Relaxed structures from a DFT study of the reaction N-AlEt2* + NH3 + NH3 → N-AlEt(NH2)* + C2H6 + NH3 (co-reactant's ligand exchange; following N-H* + AlEt3 → N-AlEt2* + C2H6; the grafted Al is bonded to one N and one NH2 of the surface) on AlN(10-10), with one NH2 on each top Al and one H on each top N

They can include metastable forms and reference structures, such as a clean host or a free molecule. Learned potentials proposed many of the starting structures, and made any amorphous part.

A slab (Al49C4H51N62), relaxed in r2SCAN+rVV10 with the first 72 atoms held:
166
Lattice="10.556 0 0 -4.6852 8.7729 0 0 0 30" pbc="T T F"
H 1.182 0.505 6
H 3.92 1.971 6
H 6.657 3.428 6
H -1.161 4.895 6
H 1.577 6.352 6
H 4.315 7.818 6
H 2.739 0.37 6.476
H 5.476 1.83 6.475
H 8.215 3.294 6.476
H 0.396 4.754 6.476
H 3.135 6.218 6.476
H 5.872 7.679 6.476
N 1.778 0.233 6.77
N 4.515 1.695 6.77
N 7.253 3.156 6.77
N -0.566 4.62 6.77
N 2.173 6.081 6.771
N 4.91 7.544 6.77
H 8.093 1.277 7.665
H 0.274 2.738 7.665
H 3.012 4.201 7.665
H 5.75 5.662 7.665
H -2.068 7.125 7.665
H 0.67 8.586 7.665
Al 1.391 0.721 8.49
Al 4.128 2.183 8.49
Al 6.866 3.645 8.49
Al -0.952 5.107 8.49
Al 1.786 6.569 8.49
Al 4.524 8.031 8.49
N 8.298 0.921 8.608
N 0.48 2.384 8.607
N 3.218 3.846 8.607
N 5.956 5.308 8.607
N -1.863 6.77 8.607
N 0.875 8.232 8.607
N 3.023 0.95 9.423
N 5.761 2.412 9.423
N -2.057 3.875 9.423
N 0.681 5.337 9.423
N 3.418 6.799 9.423
N -4.4 8.261 9.423
Al 6.633 0.752 9.457
Al 9.371 2.214 9.457
Al 1.553 3.676 9.457
Al 4.29 5.138 9.457
Al 7.028 6.6 9.457
Al -0.79 8.062 9.457
Al 0.003 0.001 11.213
N 6.924 0.212 11.232
Al 2.741 1.463 11.213
N -0.894 1.674 11.232
Al 5.479 2.925 11.213
N 1.844 3.136 11.232
Al -2.339 4.387 11.213
N 4.581 4.598 11.232
Al 0.398 5.849 11.213
N -3.237 6.06 11.232
Al 3.136 7.311 11.213
N -0.499 7.522 11.232
Al 5.278 0.001 12.131
N 1.648 0.214 12.116
Al 8.016 1.463 12.131
N 4.386 1.676 12.116
Al 0.198 2.925 12.131
N 7.124 3.138 12.116
Al 2.936 4.387 12.131
N -0.694 4.6 12.116
Al 5.673 5.849 12.131
N 2.043 6.062 12.116
Al -2.145 7.311 12.131
N 4.781 7.524 12.116
Al 1.369 0.732 13.904
N 8.294 0.942 13.916
Al 4.108 2.194 13.901
N 0.479 2.408 13.919
Al 6.844 3.657 13.903
N 3.214 3.87 13.92
Al -0.964 5.122 13.91
N 5.947 5.33 13.922
Al 1.766 6.579 13.915
N -1.867 6.791 13.917
Al 4.495 8.037 13.912
N 0.874 8.254 13.919
Al 6.654 0.725 14.821
N 3.018 0.941 14.796
Al -1.171 2.194 14.808
N 5.754 2.4 14.799
Al 1.569 3.663 14.821
N -2.061 3.869 14.794
Al 4.299 5.123 14.825
N 0.678 5.336 14.828
Al -3.512 6.582 14.816
N 3.403 6.794 14.834
Al -0.771 8.036 14.814
N 6.145 8.251 14.8
Al 10.54 0.022 16.572
N 6.936 0.209 16.617
Al 2.726 1.494 16.565
N 9.654 1.673 16.593
Al 5.453 2.952 16.566
N 1.847 3.151 16.609
Al -2.355 4.416 16.562
N 4.572 4.608 16.613
Al 0.43 5.868 16.632
N -3.227 6.069 16.606
Al 3.094 7.294 16.64
N -0.487 7.515 16.599
N 1.657 0.203 17.396
N 4.397 1.644 17.413
N 7.118 3.137 17.394
N -0.692 4.566 17.424
N 4.792 7.506 17.439
Al 8.019 1.482 17.52
Al 0.21 2.885 17.518
Al 5.698 5.822 17.538
Al -2.134 7.314 17.525
Al 0.6 8.754 17.495
Al 2.936 4.392 17.555
N 2.034 6.061 17.605
H 1.44 0.568 18.334
H 6.904 3.523 18.327
H 4.168 1.992 18.353
H -0.83 4.842 18.397
H 4.659 7.767 18.418
N 0.561 2.315 19.219
N 3.357 3.755 19.238
N 6.084 5.277 19.244
N 8.124 1.249 19.326
N -1.979 7.033 19.311
N 0.987 8.304 19.273
H 6.433 0.185 19.532
H 4.332 3.897 19.491
Al 1.789 6.547 19.496
H 1.442 2.628 19.609
H 6.921 5.764 19.571
H 8.763 0.645 19.823
H -1.474 6.279 19.751
H 7.931 2.045 19.922
H -0.155 2.444 19.921
H -1.799 7.851 19.886
H 0.211 8.512 19.911
H 2.822 4.066 20.039
H 5.389 5.418 19.967
H -0.182 4.84 20.177
H 4.274 7.334 20.257
H 0.489 0.533 20.552
H 3.447 1.805 20.597
C 0.566 5.462 20.684
C 3.366 6.894 20.683
H -3.806 7.745 20.815
N 3.557 0.919 21.089
H 3.7 5.924 21.076
H -0.017 6.261 21.168
N -4.007 8.624 21.285
H 2.639 0.663 21.459
H 1.613 3.679 21.461
H 7.422 0.018 21.58
C 1.16 4.608 21.817
H 5.699 8.497 21.822
H 4.161 1.1 21.883
C 2.918 7.755 21.878
H 1.983 7.391 22.314
H 1.934 5.143 22.371
H 0.399 4.307 22.545
H 3.651 7.776 22.693

A slab (Al49C4H51N62), relaxed in r2SCAN+rVV10 with the first 72 atoms held:
166
Lattice="10.556 0 0 -4.6852 8.7729 0 0 0 30" pbc="T T F"
H 1.182 0.505 6
H 3.92 1.971 6
H 6.657 3.428 6
H -1.161 4.895 6
H 1.577 6.352 6
H 4.315 7.818 6
H 2.739 0.37 6.476
H 5.476 1.83 6.475
H 8.215 3.294 6.476
H 0.396 4.754 6.476
H 3.135 6.218 6.476
H 5.872 7.679 6.476
N 1.778 0.233 6.77
N 4.515 1.695 6.77
N 7.253 3.156 6.77
N -0.566 4.62 6.77
N 2.173 6.081 6.771
N 4.91 7.544 6.77
H 8.093 1.277 7.665
H 0.274 2.738 7.665
H 3.012 4.201 7.665
H 5.75 5.662 7.665
H -2.068 7.125 7.665
H 0.67 8.586 7.665
Al 1.391 0.721 8.49
Al 4.128 2.183 8.49
Al 6.866 3.645 8.49
Al -0.952 5.107 8.49
Al 1.786 6.569 8.49
Al 4.524 8.031 8.49
N 8.298 0.921 8.608
N 0.48 2.384 8.607
N 3.218 3.846 8.607
N 5.956 5.308 8.607
N -1.863 6.77 8.607
N 0.875 8.232 8.607
N 3.023 0.95 9.423
N 5.761 2.412 9.423
N -2.057 3.875 9.423
N 0.681 5.337 9.423
N 3.418 6.799 9.423
N -4.4 8.261 9.423
Al 6.633 0.752 9.457
Al 9.371 2.214 9.457
Al 1.553 3.676 9.457
Al 4.29 5.138 9.457
Al 7.028 6.6 9.457
Al -0.79 8.062 9.457
Al 0.003 0.001 11.213
N 6.924 0.212 11.232
Al 2.741 1.463 11.213
N -0.894 1.674 11.232
Al 5.479 2.925 11.213
N 1.844 3.136 11.232
Al -2.339 4.387 11.213
N 4.581 4.598 11.232
Al 0.398 5.849 11.213
N -3.237 6.06 11.232
Al 3.136 7.311 11.213
N -0.499 7.522 11.232
Al 5.278 0.001 12.131
N 1.648 0.214 12.116
Al 8.016 1.463 12.131
N 4.386 1.676 12.116
Al 0.198 2.925 12.131
N 7.124 3.138 12.116
Al 2.936 4.387 12.131
N -0.694 4.6 12.116
Al 5.673 5.849 12.131
N 2.043 6.062 12.116
Al -2.145 7.311 12.131
N 4.781 7.524 12.116
Al 1.375 0.733 13.909
N 8.291 0.942 13.918
Al 4.109 2.192 13.908
N 0.476 2.404 13.917
Al 6.844 3.654 13.907
N 3.215 3.868 13.918
Al -0.969 5.123 13.907
N 5.951 5.329 13.919
Al 1.767 6.579 13.91
N -1.867 6.794 13.917
Al 4.499 8.04 13.908
N 0.871 8.253 13.921
Al 6.649 0.726 14.822
N 3.021 0.945 14.817
Al 9.383 2.193 14.81
N 5.753 2.402 14.814
Al 1.566 3.657 14.81
N -2.061 3.869 14.799
Al 4.305 5.121 14.816
N 0.673 5.331 14.811
Al -3.512 6.581 14.814
N 3.41 6.793 14.816
Al -0.775 8.039 14.822
N -4.407 8.254 14.8
Al 10.536 0.021 16.57
N 6.93 0.212 16.613
Al 2.741 1.482 16.602
N 9.652 1.674 16.598
Al 5.463 2.935 16.594
N 1.846 3.134 16.597
Al -2.348 4.419 16.567
N 4.583 4.594 16.606
Al 0.424 5.886 16.605
N -3.233 6.066 16.602
Al 3.091 7.303 16.615
N -0.506 7.52 16.607
N 1.641 0.202 17.421
N 7.14 3.136 17.419
N -0.679 4.584 17.419
N 4.788 7.5 17.421
Al 8.012 1.457 17.524
N 4.411 1.634 17.474
Al 0.209 2.899 17.506
Al 2.915 4.422 17.46
Al 5.691 5.825 17.526
N 2.032 6.07 17.51
Al -2.144 7.308 17.538
Al 0.624 8.715 17.533
H 1.486 0.551 18.374
H 6.926 3.492 18.359
H -0.83 4.855 18.392
H 4.658 7.802 18.389
H 4.316 1.939 18.453
N 0.432 2.34 19.24
N 8.123 1.049 19.292
N 2.94 4.231 19.296
N 5.987 5.315 19.266
N -1.956 7.049 19.32
N 0.871 8.014 19.254
H -0.286 1.659 19.477
Al 1.909 6.198 19.518
H 2.39 3.442 19.626
H 6.854 5.742 19.594
H -0.087 7.829 19.582
H 8.047 0.13 19.7
H 3.841 4.12 19.744
H -1.497 6.307 19.824
H 5.286 5.605 19.938
H 1.255 8.693 19.902
H 8.373 1.707 20.016
H 0.416 3.03 19.98
H -2.562 7.544 19.977
H 6.254 1.901 20.218
H 5.731 3.432 20.293
H -0.311 4.838 20.315
N 5.435 2.464 20.445
H 4.256 7.333 20.393
C 0.517 5.4 20.775
C 3.336 6.891 20.798
H 1.062 0.851 20.897
H 0.018 6.261 21.242
H 3.683 5.958 21.266
N -3.744 8.7 21.305
H 5.254 2.346 21.436
H 5.817 8.562 21.445
H 7.238 0.024 21.594
H 1.612 3.65 21.559
C 1.086 4.54 21.917
C 2.806 7.786 21.932
H -3.316 8.71 22.223
H 1.892 7.373 22.367
H 1.816 5.101 22.504
H 0.314 4.193 22.613
H 3.521 7.907 22.754

A slab (Al49C4H51N62), relaxed in r2SCAN+rVV10 with the first 72 atoms held:
166
Lattice="10.556 0 0 -4.6852 8.7729 0 0 0 30" pbc="T T F"
H 1.182 0.505 6
H 3.92 1.971 6
H 6.657 3.428 6
H -1.161 4.895 6
H 1.577 6.352 6
H 4.315 7.818 6
H 2.739 0.37 6.476
H 5.476 1.83 6.475
H 8.215 3.294 6.476
H 0.396 4.754 6.476
H 3.135 6.218 6.476
H 5.872 7.679 6.476
N 1.778 0.233 6.77
N 4.515 1.695 6.77
N 7.253 3.156 6.77
N -0.566 4.62 6.77
N 2.173 6.081 6.771
N 4.91 7.544 6.77
H 8.093 1.277 7.665
H 0.274 2.738 7.665
H 3.012 4.201 7.665
H 5.75 5.662 7.665
H -2.068 7.125 7.665
H 0.67 8.586 7.665
Al 1.391 0.721 8.49
Al 4.128 2.183 8.49
Al 6.866 3.645 8.49
Al -0.952 5.107 8.49
Al 1.786 6.569 8.49
Al 4.524 8.031 8.49
N 8.298 0.921 8.608
N 0.48 2.384 8.607
N 3.218 3.846 8.607
N 5.956 5.308 8.607
N -1.863 6.77 8.607
N 0.875 8.232 8.607
N 3.023 0.95 9.423
N 5.761 2.412 9.423
N -2.057 3.875 9.423
N 0.681 5.337 9.423
N 3.418 6.799 9.423
N -4.4 8.261 9.423
Al 6.633 0.752 9.457
Al 9.371 2.214 9.457
Al 1.553 3.676 9.457
Al 4.29 5.138 9.457
Al 7.028 6.6 9.457
Al -0.79 8.062 9.457
Al 0.003 0.001 11.213
N 6.924 0.212 11.232
Al 2.741 1.463 11.213
N -0.894 1.674 11.232
Al 5.479 2.925 11.213
N 1.844 3.136 11.232
Al -2.339 4.387 11.213
N 4.581 4.598 11.232
Al 0.398 5.849 11.213
N -3.237 6.06 11.232
Al 3.136 7.311 11.213
N -0.499 7.522 11.232
Al 5.278 0.001 12.131
N 1.648 0.214 12.116
Al 8.016 1.463 12.131
N 4.386 1.676 12.116
Al 0.198 2.925 12.131
N 7.124 3.138 12.116
Al 2.936 4.387 12.131
N -0.694 4.6 12.116
Al 5.673 5.849 12.131
N 2.043 6.062 12.116
Al -2.145 7.311 12.131
N 4.781 7.524 12.116
Al 1.371 0.733 13.903
N 8.293 0.941 13.917
Al 4.109 2.193 13.904
N 0.48 2.41 13.917
Al 6.843 3.657 13.904
N 3.215 3.868 13.919
Al -0.965 5.123 13.911
N 5.946 5.33 13.921
Al 1.765 6.579 13.913
N -1.866 6.791 13.916
Al 4.496 8.036 13.912
N 0.871 8.253 13.92
Al 6.652 0.725 14.818
N 3.019 0.941 14.805
Al -1.17 2.198 14.803
N 5.755 2.401 14.805
Al 1.571 3.664 14.819
N -2.062 3.871 14.795
Al 4.3 5.118 14.828
N 0.678 5.336 14.83
Al -3.513 6.581 14.814
N 3.401 6.789 14.829
Al -0.774 8.033 14.818
N -4.407 8.253 14.793
Al 10.536 0.023 16.561
N 6.929 0.2 16.611
Al 2.725 1.5 16.574
N -0.894 1.682 16.584
Al 5.463 2.951 16.578
N 1.848 3.157 16.606
Al -2.355 4.412 16.566
N 4.576 4.602 16.618
Al 0.433 5.867 16.634
N -3.226 6.066 16.601
Al 3.1 7.288 16.635
N -0.493 7.51 16.607
N 1.647 0.209 17.402
N 4.399 1.645 17.419
N 7.136 3.115 17.403
N -0.693 4.573 17.427
N 4.802 7.493 17.407
Al 8.033 1.449 17.511
Al 0.212 2.895 17.509
Al 5.701 5.824 17.536
Al -2.142 7.314 17.529
Al 0.603 8.756 17.479
Al 2.942 4.394 17.567
N 2.034 6.067 17.616
H 6.941 3.478 18.346
H 1.442 0.536 18.354
H 4.212 1.943 18.381
H -0.845 4.843 18.4
H 4.644 7.837 18.358
N 0.517 2.366 19.244
N 8.341 1.026 19.251
N 3.269 3.795 19.259
N 6.041 5.304 19.257
N -1.903 7.118 19.319
N 0.807 8.228 19.274
H 1.468 2.611 19.519
Al 1.799 6.557 19.505
H -0.173 7.992 19.538
H 9.292 1.11 19.59
H 4.183 3.527 19.601
H 7.931 0.214 19.685
H 6.765 5.86 19.702
H -1.558 6.303 19.806
H 5.757 0.24 19.871
H 5.23 5.335 19.863
H -0.089 2.75 19.96
H -2.543 7.595 19.958
H 2.731 4.088 20.06
H -0.199 4.889 20.198
H 4.286 7.311 20.302
H 6.952 2.059 20.436
H 6.112 3.443 20.466
H 0.653 0.688 20.62
N 6.036 2.447 20.68
C 0.577 5.475 20.706
C 3.355 6.922 20.722
H 3.627 5.927 21.097
H 0.02 6.291 21.192
N -3.851 8.645 21.207
H 1.576 3.665 21.482
H 5.807 8.273 21.496
H 7.497 0.058 21.677
H 5.92 2.364 21.684
C 1.144 4.604 21.839
C 2.934 7.775 21.934
H 1.296 0.209 22.044
H 1.978 7.443 22.349
H 1.929 5.121 22.395
H 0.373 4.323 22.563
H 3.66 7.737 22.754

A slab (Al49C4H51N62), relaxed in r2SCAN+rVV10 with the first 72 atoms held:
166
Lattice="10.556 0 0 -4.6852 8.7729 0 0 0 30" pbc="T T F"
H 1.182 0.505 6
H 3.92 1.971 6
H 6.657 3.428 6
H -1.161 4.895 6
H 1.577 6.352 6
H 4.315 7.818 6
H 2.739 0.37 6.476
H 5.476 1.83 6.475
H 8.215 3.294 6.476
H 0.396 4.754 6.476
H 3.135 6.218 6.476
H 5.872 7.679 6.476
N 1.778 0.233 6.77
N 4.515 1.695 6.77
N 7.253 3.156 6.77
N -0.566 4.62 6.77
N 2.173 6.081 6.771
N 4.91 7.544 6.77
H 8.093 1.277 7.665
H 0.274 2.738 7.665
H 3.012 4.201 7.665
H 5.75 5.662 7.665
H -2.068 7.125 7.665
H 0.67 8.586 7.665
Al 1.391 0.721 8.49
Al 4.128 2.183 8.49
Al 6.866 3.645 8.49
Al -0.952 5.107 8.49
Al 1.786 6.569 8.49
Al 4.524 8.031 8.49
N 8.298 0.921 8.608
N 0.48 2.384 8.607
N 3.218 3.846 8.607
N 5.956 5.308 8.607
N -1.863 6.77 8.607
N 0.875 8.232 8.607
N 3.023 0.95 9.423
N 5.761 2.412 9.423
N -2.057 3.875 9.423
N 0.681 5.337 9.423
N 3.418 6.799 9.423
N -4.4 8.261 9.423
Al 6.633 0.752 9.457
Al 9.371 2.214 9.457
Al 1.553 3.676 9.457
Al 4.29 5.138 9.457
Al 7.028 6.6 9.457
Al -0.79 8.062 9.457
Al 0.003 0.001 11.213
N 6.924 0.212 11.232
Al 2.741 1.463 11.213
N -0.894 1.674 11.232
Al 5.479 2.925 11.213
N 1.844 3.136 11.232
Al -2.339 4.387 11.213
N 4.581 4.598 11.232
Al 0.398 5.849 11.213
N -3.237 6.06 11.232
Al 3.136 7.311 11.213
N -0.499 7.522 11.232
Al 5.278 0.001 12.131
N 1.648 0.214 12.116
Al 8.016 1.463 12.131
N 4.386 1.676 12.116
Al 0.198 2.925 12.131
N 7.124 3.138 12.116
Al 2.936 4.387 12.131
N -0.694 4.6 12.116
Al 5.673 5.849 12.131
N 2.043 6.062 12.116
Al -2.145 7.311 12.131
N 4.781 7.524 12.116
Al 1.37 0.732 13.904
N 8.294 0.941 13.915
Al 4.108 2.194 13.902
N 0.479 2.409 13.92
Al 6.845 3.657 13.903
N 3.213 3.869 13.92
Al -0.964 5.122 13.912
N 5.948 5.33 13.921
Al 1.765 6.578 13.914
N -1.865 6.791 13.916
Al 4.496 8.037 13.911
N 0.873 8.253 13.917
Al 6.653 0.725 14.818
N 3.019 0.942 14.798
Al -1.171 2.194 14.809
N 5.755 2.402 14.8
Al 1.568 3.662 14.825
N -2.061 3.869 14.795
Al 4.3 5.121 14.823
N 0.678 5.336 14.833
Al -3.511 6.581 14.814
N 3.403 6.792 14.83
Al -0.772 8.036 14.815
N 6.146 8.251 14.796
Al 10.541 0.024 16.567
N 6.929 0.205 16.61
Al 2.723 1.493 16.569
N 9.653 1.674 16.591
Al 5.458 2.951 16.568
N 1.846 3.153 16.617
Al -2.352 4.414 16.564
N 4.575 4.606 16.612
Al 0.43 5.868 16.639
N -3.225 6.067 16.601
Al 3.094 7.295 16.631
N -0.487 7.514 16.601
N 1.656 0.2 17.395
N 4.397 1.646 17.412
N 7.123 3.135 17.401
N -0.691 4.567 17.429
N 4.791 7.507 17.423
Al 8.017 1.468 17.523
Al 0.208 2.88 17.528
Al 5.697 5.827 17.526
Al -2.136 7.314 17.523
Al 0.597 8.756 17.492
Al 2.939 4.393 17.553
N 2.039 6.066 17.61
H 1.431 0.582 18.329
H 6.929 3.49 18.347
H 4.174 2.002 18.35
H -0.851 4.827 18.403
H 4.664 7.774 18.4
N 0.547 2.282 19.218
N 3.376 3.771 19.242
N 8.092 1.192 19.314
N 6.064 5.358 19.263
N -1.984 7.013 19.306
N 0.964 8.302 19.278
H 4.342 3.96 19.496
H 6.872 5.928 19.546
Al 1.819 6.567 19.495
H 6.372 0.219 19.563
H 1.345 2.676 19.696
H -1.419 6.302 19.743
H 8.642 0.478 19.769
H 8.109 2.011 19.925
H -0.222 2.213 19.872
H 5.342 5.563 19.944
H -1.925 7.833 19.903
H 0.152 8.441 19.88
H 2.823 4.079 20.033
H -0.08 4.798 20.14
H 4.306 7.375 20.3
H 3.341 1.855 20.444
H 7.297 4.202 20.684
C 0.608 5.458 20.681
C 3.384 6.937 20.701
N 3.224 0.989 20.972
H 3.709 5.967 21.105
H -0.024 6.237 21.136
H 2.234 0.931 21.188
N 8.017 3.685 21.191
H -1.807 4.348 21.423
H 1.703 3.727 21.508
H 7.399 0.055 21.579
C 1.196 4.637 21.841
H 3.708 1.111 21.855
C 2.909 7.798 21.887
H 7.607 3.383 22.067
H 1.976 7.417 22.315
H 1.925 5.208 22.42
H 0.424 4.301 22.543
H 3.64 7.837 22.701

A slab (Al49C4H45N60), relaxed in r2SCAN+rVV10 with the first 72 atoms held:
158
Lattice="10.556 0 0 -4.6852 8.7729 0 0 0 30" pbc="T T F"
H 1.182 0.505 6
H 3.92 1.971 6
H 6.657 3.428 6
H -1.161 4.895 6
H 1.577 6.352 6
H 4.315 7.818 6
H 2.739 0.37 6.476
H 5.476 1.83 6.475
H 8.215 3.294 6.476
H 0.396 4.754 6.476
H 3.135 6.218 6.476
H 5.872 7.679 6.476
N 1.778 0.233 6.77
N 4.515 1.695 6.77
N 7.253 3.156 6.77
N -0.566 4.62 6.77
N 2.173 6.081 6.771
N 4.91 7.544 6.77
H 8.093 1.277 7.665
H 0.274 2.738 7.665
H 3.012 4.201 7.665
H 5.75 5.662 7.665
H -2.068 7.125 7.665
H 0.67 8.586 7.665
Al 1.391 0.721 8.49
Al 4.128 2.183 8.49
Al 6.866 3.645 8.49
Al -0.952 5.107 8.49
Al 1.786 6.569 8.49
Al 4.524 8.031 8.49
N 8.298 0.921 8.608
N 0.48 2.384 8.607
N 3.218 3.846 8.607
N 5.956 5.308 8.607
N -1.863 6.77 8.607
N 0.875 8.232 8.607
N 3.023 0.95 9.423
N 5.761 2.412 9.423
N -2.057 3.875 9.423
N 0.681 5.337 9.423
N 3.418 6.799 9.423
N -4.4 8.261 9.423
Al 6.633 0.752 9.457
Al 9.371 2.214 9.457
Al 1.553 3.676 9.457
Al 4.29 5.138 9.457
Al 7.028 6.6 9.457
Al -0.79 8.062 9.457
Al 0.003 0.001 11.213
N 6.924 0.212 11.232
Al 2.741 1.463 11.213
N -0.894 1.674 11.232
Al 5.479 2.925 11.213
N 1.844 3.136 11.232
Al -2.339 4.387 11.213
N 4.581 4.598 11.232
Al 0.398 5.849 11.213
N -3.237 6.06 11.232
Al 3.136 7.311 11.213
N -0.499 7.522 11.232
Al 5.278 0.001 12.131
N 1.648 0.214 12.116
Al 8.016 1.463 12.131
N 4.386 1.676 12.116
Al 0.198 2.925 12.131
N 7.124 3.138 12.116
Al 2.936 4.387 12.131
N -0.694 4.6 12.116
Al 5.673 5.849 12.131
N 2.043 6.062 12.116
Al -2.145 7.311 12.131
N 4.781 7.524 12.116
Al 1.374 0.733 13.908
N 8.298 0.948 13.918
Al 4.105 2.194 13.905
N 0.481 2.405 13.92
Al 6.841 3.656 13.906
N 3.214 3.868 13.922
Al -0.973 5.121 13.903
N 5.951 5.33 13.924
Al 1.769 6.572 13.914
N -1.873 6.793 13.918
Al 4.503 8.043 13.906
N 0.872 8.25 13.92
Al 6.653 0.724 14.807
N 3.02 0.939 14.81
Al -1.164 2.199 14.808
N 5.752 2.397 14.805
Al 1.569 3.665 14.829
N -2.065 3.868 14.803
Al 4.298 5.125 14.828
N 0.659 5.325 14.795
Al -3.514 6.583 14.821
N 3.422 6.803 14.798
Al -0.774 8.033 14.818
N -4.408 8.257 14.811
Al 10.542 0.02 16.582
N 6.942 0.215 16.603
Al 2.734 1.49 16.585
N -0.894 1.681 16.609
Al 5.446 2.947 16.574
N 1.849 3.134 16.616
Al -2.355 4.424 16.567
N 4.585 4.599 16.615
Al 0.448 5.868 16.602
N -3.227 6.078 16.621
Al 3.089 7.27 16.608
N -0.499 7.516 16.607
N 1.652 0.202 17.433
N 4.413 1.626 17.449
N 7.122 3.131 17.409
N -0.696 4.578 17.431
N 2.041 6.05 17.43
N 4.786 7.509 17.444
Al 8.011 1.478 17.456
Al 0.225 2.91 17.53
Al 5.687 5.822 17.533
Al -2.123 7.317 17.541
Al 0.622 8.734 17.488
Al 2.911 4.449 17.558
H 6.892 3.533 18.332
H 1.441 0.559 18.372
H 4.165 1.988 18.38
H -0.823 4.872 18.399
H 4.626 7.737 18.427
H 1.379 7.215 18.988
N 3.296 3.787 19.245
N 6.08 5.291 19.247
N 8.212 1.215 19.342
N 0.518 2.379 19.267
N -1.833 7.121 19.347
N 1.035 8.16 19.253
H 9.19 0.999 19.549
H 4.264 3.811 19.544
H 1.481 2.527 19.566
H 6.91 5.742 19.619
H 8.095 2.149 19.739
H 0.122 8.001 19.695
H -1.437 6.334 19.841
H -0.065 2.677 20.04
H 2.76 4.162 20.02
H 5.369 5.361 19.965
H -2.442 7.602 19.998
H 3.537 6.638 20.329
Al 7.023 0.116 20.454
H 5.501 8.21 20.67
H 5.536 2.105 21.027
C 3.497 7.417 21.106
C 4.926 7.808 21.514
C 6.134 1.415 21.644
H 7.815 2.793 21.948
H 5.509 6.966 21.905
H 3.007 6.925 21.957
H 5.394 0.907 22.277
H 4.93 8.582 22.287
C 7.081 2.23 22.536
H 7.652 1.586 23.209
H 6.56 2.963 23.159

A slab (Al49C2H42N61), relaxed in r2SCAN+rVV10 with the first 72 atoms held:
154
Lattice="10.556 0 0 -4.6852 8.7729 0 0 0 30" pbc="T T F"
H 1.182 0.505 6
H 3.92 1.971 6
H 6.657 3.428 6
H -1.161 4.895 6
H 1.577 6.352 6
H 4.315 7.818 6
H 2.739 0.37 6.476
H 5.476 1.83 6.475
H 8.215 3.294 6.476
H 0.396 4.754 6.476
H 3.135 6.218 6.476
H 5.872 7.679 6.476
N 1.778 0.233 6.77
N 4.515 1.695 6.77
N 7.253 3.156 6.77
N -0.566 4.62 6.77
N 2.173 6.081 6.771
N 4.91 7.544 6.77
H 8.093 1.277 7.665
H 0.274 2.738 7.665
H 3.012 4.201 7.665
H 5.75 5.662 7.665
H -2.068 7.125 7.665
H 0.67 8.586 7.665
Al 1.391 0.721 8.49
Al 4.128 2.183 8.49
Al 6.866 3.645 8.49
Al -0.952 5.107 8.49
Al 1.786 6.569 8.49
Al 4.524 8.031 8.49
N 8.298 0.921 8.608
N 0.48 2.384 8.607
N 3.218 3.846 8.607
N 5.956 5.308 8.607
N -1.863 6.77 8.607
N 0.875 8.232 8.607
N 3.023 0.95 9.423
N 5.761 2.412 9.423
N -2.057 3.875 9.423
N 0.681 5.337 9.423
N 3.418 6.799 9.423
N -4.4 8.261 9.423
Al 6.633 0.752 9.457
Al 9.371 2.214 9.457
Al 1.553 3.676 9.457
Al 4.29 5.138 9.457
Al 7.028 6.6 9.457
Al -0.79 8.062 9.457
Al 0.003 0.001 11.213
N 6.924 0.212 11.232
Al 2.741 1.463 11.213
N -0.894 1.674 11.232
Al 5.479 2.925 11.213
N 1.844 3.136 11.232
Al -2.339 4.387 11.213
N 4.581 4.598 11.232
Al 0.398 5.849 11.213
N -3.237 6.06 11.232
Al 3.136 7.311 11.213
N -0.499 7.522 11.232
Al 5.278 0.001 12.131
N 1.648 0.214 12.116
Al 8.016 1.463 12.131
N 4.386 1.676 12.116
Al 0.198 2.925 12.131
N 7.124 3.138 12.116
Al 2.936 4.387 12.131
N -0.694 4.6 12.116
Al 5.673 5.849 12.131
N 2.043 6.062 12.116
Al -2.145 7.311 12.131
N 4.781 7.524 12.116
Al 1.368 0.732 13.904
N 8.294 0.944 13.918
Al 4.109 2.193 13.902
N 0.476 2.408 13.921
Al 6.847 3.659 13.905
N 3.214 3.869 13.92
Al -0.967 5.122 13.911
N 5.949 5.331 13.921
Al 1.765 6.579 13.912
N -1.867 6.792 13.917
Al 4.496 8.04 13.908
N 0.872 8.253 13.921
Al 6.654 0.727 14.819
N 3.019 0.94 14.795
Al -1.174 2.198 14.815
N 5.755 2.402 14.799
Al 1.567 3.663 14.82
N -2.061 3.873 14.803
Al 4.301 5.122 14.821
N 0.676 5.336 14.822
Al -3.511 6.583 14.819
N 3.406 6.794 14.824
Al -0.773 8.033 14.819
N 6.142 8.252 14.797
Al 10.531 0.027 16.565
N 6.932 0.207 16.616
Al 2.724 1.495 16.562
N 9.644 1.676 16.604
Al 5.458 2.954 16.566
N 1.844 3.152 16.608
Al -2.344 4.422 16.578
N 4.579 4.611 16.61
Al 0.426 5.86 16.626
N -3.223 6.076 16.608
Al 3.097 7.295 16.621
N -0.49 7.51 16.61
N 1.645 0.204 17.381
N 4.396 1.649 17.41
N 7.122 3.139 17.401
N -0.684 4.567 17.438
N 4.789 7.505 17.434
Al 8.006 1.475 17.532
Al 0.213 2.886 17.53
Al 2.942 4.388 17.545
Al 5.702 5.826 17.532
Al -2.135 7.328 17.539
Al 0.596 8.762 17.486
N 2.045 6.061 17.57
H 1.446 0.584 18.315
H 4.157 2.019 18.342
H 6.894 3.504 18.338
H -0.785 4.864 18.416
H 4.655 7.78 18.408
N 0.556 2.348 19.232
N 3.344 3.754 19.223
N 6.084 5.293 19.242
N 8.063 1.224 19.338
N -1.875 7.139 19.325
N 0.902 8.259 19.272
Al 1.789 6.535 19.421
H 4.292 3.928 19.542
H 6.999 5.612 19.551
H 6.176 0.21 19.694
H 1.461 2.38 19.677
H -0.009 8.214 19.737
H -0.145 1.968 19.848
H -1.243 6.469 19.762
H 8.472 0.465 19.861
H 8.032 2.037 19.94
H 2.733 3.928 20.01
H 0.521 4.425 20.025
H 5.441 5.493 19.997
H -2.564 7.452 19.994
N 0.525 5.431 20.18
H 4.22 7.339 20.32
C 3.304 6.858 20.689
H 3.64 5.866 21.02
H 0.347 5.569 21.169
H 2.52 8.648 21.694
C 2.807 7.619 21.93
H 1.923 7.14 22.363
H 3.557 7.672 22.726
